Relaxed structures from a DFT study of Be on Ta's site at the coherent twin boundary on (112) in Ta (Im-3m)

They can include metastable forms and reference structures, such as a clean host or a free molecule. Learned potentials proposed many of the starting structures, and made any amorphous part.

A guest at one site (BeTa155), relaxed in r2SCAN with the slip held:
156
Lattice="0 -9.348 0 8.5867 4.674 0 0 0 35.1495" pbc="T T T"
Ta 0.506 -7.011 0.669
Ta 3.367 -7.011 0.669
Ta 0.51 -2.337 0.668
Ta 3.37 -2.337 0.669
Ta 6.229 -2.337 0.669
Ta 6.233 2.337 0.67
Ta 2.415 -4.677 2.026
Ta 5.28 -4.676 2.021
Ta 8.142 -4.673 2.017
Ta 2.415 0.003 2.026
Ta 5.28 0.002 2.021
Ta 8.142 -0.001 2.017
Ta 1.44 -7.011 3.381
Ta 1.455 -2.337 3.377
Ta 4.31 -2.337 3.378
Ta 7.169 -2.337 3.371
Ta 4.315 2.337 3.361
Ta 7.177 2.337 3.369
Ta 0.478 -4.671 4.724
Ta 3.335 -4.682 4.742
Ta 6.2 -4.674 4.72
Ta 0.478 -0.003 4.724
Ta 3.335 0.008 4.742
Ta 6.2 0 4.72
Ta 2.362 -7.011 6.091
Ta 2.379 -2.337 6.068
Ta 5.236 -2.337 6.077
Ta 8.09 -2.337 6.073
Ta 5.205 2.337 6.074
Ta 8.102 2.337 6.079
Ta 1.385 -4.7 7.384
Ta 4.251 -4.687 7.403
Ta 7.118 -4.703 7.364
Ta 1.385 0.026 7.384
Ta 4.251 0.013 7.403
Ta 7.118 0.029 7.364
Be 0.525 -7.011 8.675
Ta 3.313 -7.011 8.809
Ta 0.543 -2.337 8.768
Ta 3.426 -2.337 8.773
Ta 6.352 -2.337 8.752
Ta 6.256 2.337 8.776
Ta 2.02 -4.71 10.109
Ta 4.886 -4.671 10.12
Ta 7.749 -4.633 10.067
Ta 2.02 0.036 10.109
Ta 4.886 -0.003 10.12
Ta 7.749 -0.041 10.067
Ta 0.117 -7.011 11.393
Ta 0.024 -2.337 11.5
Ta 2.885 -2.337 11.509
Ta 5.775 -2.337 11.483
Ta 5.772 2.337 11.528
Ta 2.963 -7.011 11.576
Ta 0.978 -4.697 12.794
Ta 6.723 -4.656 12.801
Ta 3.85 -4.65 12.829
Ta 0.978 0.023 12.794
Ta 3.85 -0.024 12.829
Ta 6.723 -0.018 12.801
Ta 1.938 -7.011 14.18
Ta 1.938 -2.337 14.154
Ta 4.809 -2.337 14.169
Ta 7.68 -2.337 14.154
Ta 4.803 2.337 14.186
Ta 7.665 2.337 14.158
Ta 0.03 -4.679 15.504
Ta 2.893 -4.668 15.522
Ta 5.76 -4.666 15.515
Ta 0.03 0.005 15.504
Ta 2.893 -0.006 15.522
Ta 5.76 -0.008 15.515
Ta 0.974 -7.011 16.863
Ta 3.837 -7.011 16.874
Ta 0.97 -2.337 16.856
Ta 3.832 -2.337 16.871
Ta 6.696 -2.337 16.869
Ta 6.696 2.337 16.854
Ta 1.916 -4.672 18.218
Ta 4.78 -4.671 18.223
Ta 7.64 -4.675 18.216
Ta 1.916 -0.002 18.218
Ta 4.78 -0.003 18.223
Ta 7.64 0.001 18.216
Ta 0.001 -7.011 19.567
Ta 2.862 -7.011 19.569
Ta 2.86 -2.337 19.573
Ta 5.725 -2.337 19.573
Ta 5.724 2.337 19.568
Ta 8.584 2.337 19.564
Ta 0.949 -4.673 20.918
Ta 3.811 -4.674 20.924
Ta 6.674 -4.674 20.919
Ta 0.949 -0.001 20.918
Ta 3.811 0 20.924
Ta 6.674 0 20.919
Ta 1.908 -7.011 22.269
Ta 1.907 -2.337 22.273
Ta 4.771 -2.337 22.275
Ta 7.633 -2.337 22.272
Ta 4.769 2.337 22.274
Ta 7.631 2.337 22.271
Ta 0.012 -4.673 23.627
Ta 2.874 -4.675 23.629
Ta 5.736 -4.675 23.629
Ta 0.012 -0.001 23.627
Ta 2.874 0.001 23.629
Ta 5.736 0.001 23.629
Ta 0.965 -7.011 24.935
Ta 3.827 -7.011 24.937
Ta 0.965 -2.337 24.934
Ta 3.827 -2.337 24.937
Ta 6.689 -2.337 24.935
Ta 6.689 2.337 24.936
Ta 1.828 -4.674 26.344
Ta 4.691 -4.674 26.345
Ta 7.553 -4.674 26.343
Ta 1.828 0 26.344
Ta 4.691 0 26.345
Ta 7.553 0 26.343
Ta 0.419 -7.011 27.693
Ta 3.282 -7.011 27.695
Ta 0.42 -2.337 27.692
Ta 3.283 -2.337 27.695
Ta 6.145 -2.337 27.694
Ta 6.144 2.337 27.695
Ta 2.434 -4.673 29.095
Ta 5.296 -4.674 29.096
Ta 8.159 -4.674 29.095
Ta 2.434 -0.001 29.095
Ta 5.296 0 29.096
Ta 8.159 0 29.095
Ta 1.485 -7.011 30.406
Ta 1.484 -2.337 30.406
Ta 4.348 -2.337 30.408
Ta 7.21 -2.337 30.406
Ta 4.347 2.337 30.407
Ta 7.209 2.337 30.405
Ta 0.52 -4.674 31.762
Ta 3.382 -4.674 31.764
Ta 6.245 -4.674 31.762
Ta 0.52 0 31.762
Ta 3.382 0 31.764
Ta 6.245 0 31.762
Ta 2.424 -7.011 33.116
Ta 2.422 -2.337 33.117
Ta 5.284 -2.337 33.117
Ta 8.147 -2.337 33.113
Ta 5.286 2.337 33.115
Ta 8.147 2.337 33.113
Ta 1.463 -4.675 34.467
Ta 4.325 -4.674 34.467
Ta 7.187 -4.674 34.462
Ta 1.463 0.001 34.467
Ta 4.325 0 34.467
Ta 7.187 0 34.462

A guest at one site (BeTa155), relaxed in r2SCAN with the slip held:
156
Lattice="0 -9.348 0 8.5867 4.674 0 0 0 35.1495" pbc="T T T"
Ta 0.484 -7.01 0.666
Ta 3.346 -7.013 0.677
Ta 0.484 -2.338 0.666
Ta 3.346 -2.335 0.677
Ta 6.208 -2.335 0.674
Ta 6.208 2.335 0.674
Ta 2.405 -4.674 2.02
Ta 5.258 -4.674 2.03
Ta 8.116 -4.674 2.017
Ta 2.389 0 2.033
Ta 5.268 0 2.012
Ta 8.13 0 2.032
Ta 1.451 -7.005 3.37
Ta 1.451 -2.343 3.37
Ta 4.311 -2.332 3.394
Ta 7.176 -2.345 3.378
Ta 4.311 2.332 3.394
Ta 7.176 2.345 3.378
Ta 0.515 -4.674 4.724
Ta 3.382 -4.674 4.724
Ta 6.251 -4.674 4.739
Ta 0.502 0 4.7
Ta 3.333 0 4.718
Ta 6.19 0 4.721
Ta 8.138 -2.327 6.045
Ta 8.138 2.327 6.045
Ta 2.408 -7.025 6.073
Ta 2.408 -2.323 6.073
Ta 5.275 -2.347 6.086
Ta 5.275 2.347 6.086
Be 1.527 0 7.213
Ta 1.473 -4.674 7.358
Ta 4.35 -4.674 7.377
Ta 7.364 -4.674 7.427
Ta 4.283 0 7.353
Ta 7.195 0 7.361
Ta 0.613 -7.06 8.704
Ta 0.613 -2.288 8.704
Ta 3.469 -7.007 8.776
Ta 3.469 -2.341 8.776
Ta 6.335 -2.335 8.771
Ta 6.335 2.335 8.771
Ta 1.934 0 9.987
Ta 1.986 -4.674 10.093
Ta 4.825 -4.674 10.15
Ta 4.865 0 10.077
Ta 7.743 0 10.09
Ta 7.624 -4.674 10.194
Ta 2.829 -7.047 11.482
Ta 2.829 -2.301 11.482
Ta 5.698 -2.333 11.505
Ta 8.57 -2.338 11.473
Ta 5.698 2.333 11.505
Ta 8.57 2.338 11.473
Ta 0.936 -4.674 12.8
Ta 3.789 -4.674 12.82
Ta 6.654 -4.674 12.843
Ta 0.955 0 12.777
Ta 3.82 0 12.792
Ta 6.673 0 12.82
Ta 1.919 -7.016 14.153
Ta 1.919 -2.332 14.153
Ta 4.779 -2.33 14.171
Ta 7.646 -2.333 14.166
Ta 4.779 2.33 14.171
Ta 7.646 2.333 14.166
Ta 0.019 -4.674 15.513
Ta 2.884 -4.674 15.512
Ta 5.747 -4.674 15.521
Ta 0.026 0 15.508
Ta 2.885 0 15.51
Ta 5.744 0 15.529
Ta 0.984 -7.012 16.863
Ta 3.845 -7.013 16.869
Ta 0.984 -2.336 16.863
Ta 3.845 -2.335 16.869
Ta 6.71 -2.338 16.874
Ta 6.71 2.338 16.874
Ta 1.938 -4.674 18.213
Ta 4.801 -4.674 18.221
Ta 7.663 -4.674 18.224
Ta 1.936 0 18.217
Ta 4.799 0 18.226
Ta 7.662 0 18.223
Ta 0.028 -7.011 19.572
Ta 2.89 -7.011 19.569
Ta 0.028 -2.337 19.572
Ta 2.89 -2.337 19.569
Ta 5.753 -2.337 19.575
Ta 5.753 2.337 19.575
Ta 0.986 -4.674 20.921
Ta 3.847 -4.674 20.923
Ta 6.709 -4.674 20.925
Ta 0.985 0 20.923
Ta 3.848 0 20.925
Ta 6.711 0 20.926
Ta 1.945 -7.011 22.274
Ta 1.945 -2.337 22.274
Ta 4.807 -2.337 22.277
Ta 7.669 -2.337 22.278
Ta 4.807 2.337 22.277
Ta 7.669 2.337 22.278
Ta 0.047 -4.674 23.632
Ta 2.909 -4.674 23.631
Ta 5.771 -4.674 23.634
Ta 0.048 0 23.632
Ta 2.91 0 23.63
Ta 5.771 0 23.634
Ta 0.998 -7.011 24.942
Ta 3.86 -7.011 24.943
Ta 0.998 -2.337 24.942
Ta 3.86 -2.337 24.943
Ta 6.722 -2.338 24.945
Ta 6.722 2.338 24.945
Ta 1.846 -4.674 26.346
Ta 4.709 -4.674 26.346
Ta 7.572 -4.674 26.347
Ta 1.846 0 26.343
Ta 4.708 0 26.347
Ta 7.57 0 26.346
Ta 0.398 -7.011 27.696
Ta 3.26 -7.011 27.694
Ta 0.398 -2.337 27.696
Ta 3.26 -2.337 27.694
Ta 6.121 -2.337 27.697
Ta 6.121 2.337 27.697
Ta 2.398 -4.674 29.103
Ta 5.261 -4.674 29.105
Ta 8.122 -4.674 29.105
Ta 2.399 0 29.101
Ta 5.261 0 29.104
Ta 8.123 0 29.103
Ta 1.446 -7.011 30.411
Ta 1.446 -2.337 30.411
Ta 4.308 -2.336 30.412
Ta 7.17 -2.337 30.412
Ta 4.308 2.336 30.412
Ta 7.17 2.337 30.412
Ta 0.479 -4.674 31.767
Ta 3.342 -4.674 31.767
Ta 6.204 -4.674 31.77
Ta 0.481 0 31.764
Ta 3.342 0 31.768
Ta 6.204 0 31.767
Ta 2.381 -7.011 33.118
Ta 2.381 -2.337 33.118
Ta 5.243 -2.337 33.119
Ta 8.106 -2.338 33.118
Ta 5.243 2.337 33.119
Ta 8.106 2.338 33.118
Ta 1.433 -4.674 34.468
Ta 4.291 -4.674 34.472
Ta 7.152 -4.674 34.477
Ta 1.431 0 34.47
Ta 4.292 0 34.475
Ta 7.155 0 34.475

A guest at one site (BeTa155), relaxed in r2SCAN with the slip held:
156
Lattice="0 -9.348 0 8.5867 4.674 0 0 0 35.1495" pbc="T T T"
Ta 6.215 2.337 0.646
Ta 0.496 -7.011 0.686
Ta 3.344 -7.011 0.679
Ta 0.494 -2.337 0.676
Ta 3.355 -2.337 0.676
Ta 6.216 -2.337 0.682
Ta 2.4 -4.675 2.034
Ta 5.26 -4.679 2.033
Ta 8.127 -4.664 2.015
Ta 2.4 0.001 2.034
Ta 5.26 0.005 2.033
Ta 8.127 -0.01 2.015
Ta 1.477 -7.011 3.44
Ta 1.448 -2.337 3.372
Ta 4.304 -2.337 3.37
Ta 7.183 -2.337 3.378
Ta 4.309 2.337 3.354
Ta 7.144 2.337 3.351
Ta 0.469 -4.653 4.692
Ta 3.335 -4.711 4.735
Ta 6.209 -4.669 4.715
Ta 0.469 -0.021 4.692
Ta 3.335 0.037 4.735
Ta 6.209 -0.005 4.715
Ta 5.249 -2.337 6.049
Be 2.448 -7.011 6.114
Ta 2.386 -2.337 6.055
Ta 8.179 -2.337 6.054
Ta 5.218 2.337 6.056
Ta 8.115 2.337 6.064
Ta 1.454 -4.704 7.313
Ta 1.454 0.03 7.313
Ta 4.301 -4.687 7.366
Ta 7.171 -4.677 7.353
Ta 4.301 0.013 7.366
Ta 7.171 0.003 7.353
Ta 3.448 -7.011 8.736
Ta 3.456 -2.337 8.742
Ta 0.601 -7.011 8.759
Ta 0.594 -2.337 8.752
Ta 6.345 -2.337 8.753
Ta 6.306 2.337 8.751
Ta 2.011 -4.677 10.084
Ta 4.876 -4.673 10.092
Ta 7.741 -4.678 10.1
Ta 2.011 0.003 10.084
Ta 4.876 -0.001 10.092
Ta 7.741 0.004 10.1
Ta 0.014 -7.011 11.501
Ta 2.876 -7.011 11.493
Ta 0.007 -2.337 11.499
Ta 2.87 -2.337 11.492
Ta 5.735 -2.337 11.501
Ta 5.733 2.337 11.504
Ta 0.964 -4.673 12.806
Ta 3.826 -4.673 12.808
Ta 6.687 -4.672 12.815
Ta 0.964 -0.001 12.806
Ta 3.826 -0.001 12.808
Ta 6.687 -0.002 12.815
Ta 1.931 -7.011 14.16
Ta 1.93 -2.337 14.164
Ta 4.791 -2.337 14.166
Ta 7.655 -2.337 14.169
Ta 4.789 2.337 14.166
Ta 7.651 2.337 14.166
Ta 0.023 -4.673 15.518
Ta 2.885 -4.674 15.517
Ta 5.747 -4.674 15.52
Ta 0.023 -0.001 15.518
Ta 2.885 0 15.517
Ta 5.747 0 15.52
Ta 0.977 -7.011 16.867
Ta 3.838 -7.011 16.868
Ta 0.978 -2.337 16.868
Ta 3.84 -2.337 16.867
Ta 6.702 -2.337 16.87
Ta 6.701 2.337 16.871
Ta 1.926 -4.674 18.22
Ta 4.789 -4.674 18.221
Ta 7.651 -4.674 18.221
Ta 1.926 0 18.22
Ta 4.789 0 18.221
Ta 7.651 0 18.221
Ta 0.012 -7.011 19.572
Ta 2.874 -7.011 19.573
Ta 0.013 -2.337 19.573
Ta 2.875 -2.337 19.573
Ta 5.737 -2.337 19.574
Ta 5.738 2.337 19.574
Ta 0.968 -4.674 20.924
Ta 3.83 -4.674 20.925
Ta 6.692 -4.674 20.925
Ta 0.968 0 20.924
Ta 3.83 0 20.925
Ta 6.692 0 20.925
Ta 1.926 -7.011 22.276
Ta 1.926 -2.337 22.276
Ta 4.788 -2.337 22.276
Ta 7.651 -2.337 22.276
Ta 4.788 2.337 22.277
Ta 7.651 2.337 22.276
Ta 0.029 -4.674 23.633
Ta 2.892 -4.674 23.633
Ta 5.754 -4.674 23.633
Ta 0.029 0 23.633
Ta 2.892 0 23.633
Ta 5.754 0 23.633
Ta 0.981 -7.011 24.941
Ta 3.843 -7.011 24.942
Ta 0.982 -2.337 24.942
Ta 3.843 -2.337 24.942
Ta 6.705 -2.337 24.941
Ta 6.706 2.337 24.942
Ta 1.836 -4.674 26.347
Ta 4.699 -4.674 26.347
Ta 7.561 -4.674 26.347
Ta 1.836 0 26.347
Ta 4.699 0 26.347
Ta 7.561 0 26.347
Ta 0.408 -7.011 27.696
Ta 3.271 -7.011 27.699
Ta 0.408 -2.337 27.698
Ta 3.269 -2.337 27.698
Ta 6.131 -2.337 27.697
Ta 6.133 2.337 27.697
Ta 2.415 -4.674 29.104
Ta 5.276 -4.675 29.102
Ta 8.139 -4.673 29.102
Ta 2.415 0 29.104
Ta 5.276 0.001 29.102
Ta 8.139 -0.001 29.102
Ta 1.463 -7.011 30.41
Ta 1.465 -2.337 30.414
Ta 4.326 -2.337 30.412
Ta 7.188 -2.337 30.411
Ta 4.326 2.337 30.412
Ta 7.189 2.337 30.411
Ta 0.497 -4.675 31.767
Ta 3.36 -4.674 31.77
Ta 6.222 -4.673 31.764
Ta 0.497 0.001 31.767
Ta 3.36 0 31.77
Ta 6.222 -0.001 31.764
Ta 2.398 -7.011 33.124
Ta 2.404 -2.337 33.124
Ta 5.261 -2.337 33.12
Ta 8.123 -2.337 33.121
Ta 5.26 2.337 33.112
Ta 8.126 2.337 33.122
Ta 1.444 -4.677 34.475
Ta 4.306 -4.675 34.474
Ta 7.171 -4.673 34.467
Ta 1.444 0.003 34.475
Ta 4.306 0.002 34.474
Ta 7.171 -0.001 34.467

A guest at one site (BeTa155), relaxed in r2SCAN with the slip held:
156
Lattice="0 -9.348 0 8.5867 4.674 0 0 0 35.1495" pbc="T T T"
Ta 0.477 -6.997 0.651
Ta 3.34 -7.047 0.69
Ta 0.477 -2.351 0.651
Ta 3.34 -2.301 0.69
Ta 6.21 -2.345 0.672
Ta 6.21 2.345 0.672
Ta 2.406 -4.674 2.003
Ta 5.27 -4.674 1.997
Ta 8.187 -4.674 2.009
Be 2.414 0 2.003
Ta 5.223 0 1.999
Ta 8.135 0 2.013
Ta 1.469 -7.047 3.316
Ta 1.469 -2.301 3.316
Ta 7.19 -2.332 3.34
Ta 7.19 2.332 3.34
Ta 4.333 -2.348 3.356
Ta 4.333 2.348 3.356
Ta 3.348 0 4.643
Ta 0.503 -4.674 4.685
Ta 3.359 -4.674 4.681
Ta 6.251 -4.674 4.697
Ta 0.507 0 4.704
Ta 6.22 0 4.677
Ta 2.402 -7.013 6.026
Ta 2.402 -2.335 6.026
Ta 5.262 -2.331 6.036
Ta 8.127 -2.34 6.029
Ta 5.262 2.331 6.036
Ta 8.127 2.34 6.029
Ta 1.444 -4.674 7.346
Ta 4.304 -4.674 7.34
Ta 1.458 0 7.335
Ta 4.305 0 7.34
Ta 7.173 0 7.34
Ta 7.166 -4.674 7.363
Ta 0.585 -7.01 8.746
Ta 3.446 -7.013 8.747
Ta 0.585 -2.338 8.746
Ta 3.446 -2.335 8.747
Ta 6.307 -2.336 8.751
Ta 6.307 2.336 8.751
Ta 2.017 -4.674 10.102
Ta 4.88 -4.674 10.096
Ta 7.739 -4.674 10.105
Ta 2.012 0 10.092
Ta 4.88 0 10.103
Ta 7.741 0 10.097
Ta 0.01 -7.009 11.505
Ta 2.872 -7.013 11.504
Ta 0.01 -2.339 11.505
Ta 2.872 -2.335 11.504
Ta 5.734 -2.338 11.507
Ta 5.734 2.338 11.507
Ta 0.962 -4.674 12.815
Ta 3.824 -4.674 12.813
Ta 6.686 -4.674 12.817
Ta 0.963 0 12.813
Ta 3.825 0 12.815
Ta 6.687 0 12.814
Ta 1.928 -7.011 14.171
Ta 1.928 -2.337 14.171
Ta 4.789 -2.337 14.171
Ta 7.652 -2.337 14.171
Ta 4.789 2.337 14.171
Ta 7.652 2.337 14.171
Ta 0.024 -4.674 15.523
Ta 2.886 -4.674 15.524
Ta 5.748 -4.674 15.523
Ta 0.024 0 15.523
Ta 2.886 0 15.523
Ta 5.749 0 15.524
Ta 0.978 -7.012 16.875
Ta 3.84 -7.011 16.875
Ta 0.978 -2.336 16.875
Ta 3.84 -2.337 16.875
Ta 6.703 -2.337 16.875
Ta 6.703 2.337 16.875
Ta 1.927 -4.674 18.228
Ta 4.788 -4.674 18.227
Ta 7.651 -4.674 18.227
Ta 1.927 0 18.228
Ta 4.789 0 18.228
Ta 7.651 0 18.227
Ta 0.014 -7.011 19.58
Ta 2.876 -7.012 19.58
Ta 0.014 -2.337 19.58
Ta 2.876 -2.336 19.58
Ta 5.738 -2.338 19.58
Ta 5.738 2.338 19.58
Ta 0.968 -4.674 20.931
Ta 3.83 -4.674 20.931
Ta 6.693 -4.674 20.931
Ta 0.968 0 20.931
Ta 3.83 0 20.932
Ta 6.692 0 20.93
Ta 1.926 -7.011 22.284
Ta 1.926 -2.337 22.284
Ta 4.789 -2.337 22.283
Ta 7.651 -2.337 22.283
Ta 4.789 2.337 22.283
Ta 7.651 2.337 22.283
Ta 0.03 -4.674 23.64
Ta 2.892 -4.674 23.641
Ta 5.754 -4.674 23.639
Ta 0.029 0 23.64
Ta 2.892 0 23.641
Ta 5.754 0 23.639
Ta 3.843 -7.011 24.949
Ta 3.843 -2.337 24.949
Ta 6.705 -2.337 24.948
Ta 6.705 2.337 24.948
Ta 0.98 -7.012 24.95
Ta 0.98 -2.336 24.95
Ta 1.833 -4.674 26.356
Ta 4.695 -4.674 26.355
Ta 7.558 -4.674 26.356
Ta 1.836 0 26.355
Ta 4.697 0 26.354
Ta 7.557 0 26.354
Ta 0.404 -7.012 27.705
Ta 3.265 -7.011 27.706
Ta 0.404 -2.336 27.705
Ta 3.265 -2.337 27.706
Ta 6.129 -2.338 27.702
Ta 6.129 2.338 27.702
Ta 2.412 -4.674 29.112
Ta 5.273 -4.674 29.109
Ta 8.136 -4.674 29.114
Ta 2.409 0 29.113
Ta 5.271 0 29.105
Ta 8.135 0 29.112
Ta 1.459 -7.013 30.423
Ta 1.459 -2.335 30.423
Ta 4.321 -2.336 30.421
Ta 7.186 -2.338 30.416
Ta 4.321 2.336 30.421
Ta 7.186 2.338 30.416
Ta 0.495 -4.674 31.779
Ta 3.355 -4.674 31.778
Ta 6.214 -4.674 31.78
Ta 0.494 0 31.785
Ta 3.345 0 31.782
Ta 6.217 0 31.753
Ta 2.391 -7.01 33.136
Ta 2.391 -2.338 33.136
Ta 5.252 -2.332 33.136
Ta 8.119 -2.345 33.121
Ta 5.252 2.332 33.136
Ta 8.119 2.345 33.121
Ta 1.444 -4.674 34.478
Ta 4.299 -4.674 34.472
Ta 7.175 -4.674 34.477
Ta 1.46 0 34.519
Ta 4.3 0 34.457
Ta 7.134 0 34.461

A guest at one site (BeTa155), relaxed in r2SCAN with the slip held:
156
Lattice="0 -9.348 0 8.5867 4.674 0 0 0 35.1495" pbc="T T T"
Ta 3.358 -2.337 0.646
Be 0.495 -7.011 0.655
Ta 3.31 -7.011 0.655
Ta 0.495 -2.337 0.655
Ta 6.268 -2.337 0.655
Ta 6.22 2.337 0.663
Ta 2.427 -4.657 2.003
Ta 5.283 -4.681 1.988
Ta 8.152 -4.638 1.972
Ta 2.427 -0.017 2.003
Ta 5.283 0.007 1.988
Ta 8.152 -0.036 1.972
Ta 1.442 -7.011 3.286
Ta 1.456 -2.337 3.333
Ta 4.35 -2.337 3.344
Ta 7.188 -2.337 3.348
Ta 4.315 2.337 3.334
Ta 7.187 2.337 3.337
Ta 0.507 -4.674 4.673
Ta 3.366 -4.68 4.685
Ta 6.233 -4.67 4.674
Ta 0.507 0 4.673
Ta 3.366 0.006 4.685
Ta 6.233 -0.004 4.674
Ta 2.399 -7.011 6.029
Ta 2.395 -2.337 6.034
Ta 8.133 -2.337 6.029
Ta 5.264 2.337 6.033
Ta 8.123 2.337 6.037
Ta 5.26 -2.337 6.056
Ta 1.447 -4.675 7.344
Ta 4.306 -4.674 7.349
Ta 7.172 -4.672 7.344
Ta 1.447 0.001 7.344
Ta 4.306 0 7.349
Ta 7.172 -0.002 7.344
Ta 0.591 -7.011 8.749
Ta 3.453 -7.011 8.75
Ta 0.586 -2.337 8.75
Ta 3.449 -2.337 8.748
Ta 6.314 -2.337 8.756
Ta 6.314 2.337 8.753
Ta 2.018 -4.674 10.104
Ta 4.88 -4.675 10.104
Ta 7.742 -4.674 10.101
Ta 2.018 0 10.104
Ta 4.88 0.001 10.104
Ta 7.742 0 10.101
Ta 0.012 -7.011 11.506
Ta 2.873 -7.011 11.508
Ta 0.011 -2.337 11.505
Ta 2.873 -2.337 11.507
Ta 5.736 -2.337 11.509
Ta 5.735 2.337 11.507
Ta 0.962 -4.675 12.817
Ta 3.823 -4.673 12.817
Ta 6.686 -4.674 12.817
Ta 0.962 0.001 12.817
Ta 3.823 -0.001 12.817
Ta 6.686 0 12.817
Ta 1.927 -7.011 14.173
Ta 1.927 -2.337 14.173
Ta 4.789 -2.337 14.174
Ta 7.652 -2.337 14.173
Ta 4.789 2.337 14.173
Ta 7.652 2.337 14.173
Ta 0.023 -4.674 15.525
Ta 2.885 -4.674 15.526
Ta 5.747 -4.674 15.526
Ta 0.023 0 15.525
Ta 2.885 0 15.526
Ta 5.747 0 15.526
Ta 0.977 -7.011 16.877
Ta 3.84 -7.011 16.877
Ta 0.977 -2.337 16.877
Ta 3.84 -2.337 16.877
Ta 6.702 -2.337 16.877
Ta 6.702 2.337 16.876
Ta 1.926 -4.674 18.23
Ta 4.789 -4.674 18.229
Ta 7.651 -4.674 18.229
Ta 1.926 0 18.23
Ta 4.789 0 18.229
Ta 7.651 0 18.229
Ta 0.013 -7.011 19.582
Ta 2.876 -7.011 19.582
Ta 0.014 -2.337 19.582
Ta 2.876 -2.337 19.583
Ta 5.738 -2.337 19.582
Ta 5.738 2.337 19.582
Ta 0.968 -4.674 20.933
Ta 3.831 -4.674 20.933
Ta 6.693 -4.674 20.933
Ta 0.968 0 20.933
Ta 3.831 0 20.933
Ta 6.693 0 20.933
Ta 1.926 -7.011 22.286
Ta 1.926 -2.337 22.286
Ta 4.788 -2.337 22.285
Ta 7.651 -2.337 22.285
Ta 4.789 2.337 22.285
Ta 7.65 2.337 22.286
Ta 0.029 -4.675 23.642
Ta 2.891 -4.674 23.642
Ta 5.754 -4.675 23.642
Ta 0.029 0.001 23.642
Ta 2.891 0 23.642
Ta 5.754 0.001 23.642
Ta 3.841 -7.011 24.95
Ta 0.979 -7.011 24.953
Ta 0.98 -2.337 24.953
Ta 3.843 -2.337 24.952
Ta 6.704 -2.337 24.951
Ta 6.705 2.337 24.952
Ta 1.835 -4.674 26.358
Ta 4.697 -4.673 26.355
Ta 7.56 -4.674 26.355
Ta 1.835 0 26.358
Ta 4.697 -0.001 26.355
Ta 7.56 0 26.355
Ta 0.4 -7.011 27.71
Ta 3.264 -7.011 27.702
Ta 0.405 -2.337 27.709
Ta 3.264 -2.337 27.706
Ta 6.124 -2.337 27.709
Ta 6.128 2.337 27.71
Ta 2.406 -4.676 29.115
Ta 5.271 -4.674 29.11
Ta 8.131 -4.673 29.115
Ta 2.406 0.002 29.115
Ta 5.271 0 29.11
Ta 8.131 -0.001 29.115
Ta 1.444 -7.011 30.43
Ta 1.454 -2.337 30.422
Ta 4.314 -2.337 30.426
Ta 7.178 -2.337 30.43
Ta 4.318 2.337 30.403
Ta 7.182 2.337 30.425
Ta 0.484 -4.674 31.786
Ta 3.345 -4.678 31.785
Ta 6.212 -4.668 31.774
Ta 0.484 0 31.786
Ta 3.345 0.004 31.785
Ta 6.212 -0.006 31.774
Ta 2.389 -7.011 33.111
Ta 2.39 -2.337 33.122
Ta 5.263 -2.337 33.125
Ta 5.228 2.337 33.114
Ta 8.121 2.337 33.126
Ta 8.136 -2.337 33.172
Ta 1.425 -4.71 34.487
Ta 4.295 -4.667 34.471
Ta 7.15 -4.691 34.456
Ta 1.425 0.036 34.487
Ta 4.295 -0.007 34.471
Ta 7.15 0.017 34.456
